Relaxed surfaces of PbBa5Nb2S10 (Fmm2)

Miller indices refer to the conventional cell with roughly a = 13.6 Å, b = 12.0 Å, c = 12.0 Å. A slab's termination, or an adsorbate's site, needn't be the most stable one. Unless it was free, the lattice is the bulk crystal's, which may come from another functional.

A (100) slab (10 Ba, 4 Nb, 2 Pb and 20 S atoms, net moment 1.9 μB), relaxed in r2SCAN with the first 14 atoms held:
36
Lattice="8.3318 0 0 0.1213 8.3309 0 0 0 28.0947" pbc="T T F"
Ba 4.144 0.022 11.495
Nb 8.316 0.017 11.478
Nb 4.21 4.182 11.511
Ba 8.371 4.187 11.495
S 1.271 1.292 12.863
S 2.916 5.495 12.897
S 7.142 7.078 12.863
S 5.456 2.918 13.005
Ba 7.103 1.246 15.09
Ba 2.863 2.804 15.09
S 0.107 4.208 15.09
Ba 5.608 5.509 15.09
Pb 1.686 6.743 15.09
S 4.244 8.285 15.09
Pb 6.231 2.132 7.32
S 0.285 4.131 7.613
S 4.318 8.106 7.613
Ba 1.559 1.361 7.924
Ba 7.069 6.792 7.924
Ba 3.099 5.31 8.018
S 1.337 7.097 9.887
S 7.021 1.33 10.03
S 2.865 2.894 10.173
S 5.518 5.508 10.173
S 1.247 1.276 17.243
S 5.465 2.908 17.167
S 2.975 5.435 17.18
S 7.159 7.103 17.243
Ba 4.158 0.005 18.551
Ba 8.387 4.173 18.551
Nb 8.326 0.005 18.715
Nb 4.23 4.162 18.678
S 7.016 1.335 19.949
S 2.913 2.85 19.913
S 5.561 5.46 19.913
S 1.435 6.998 19.934
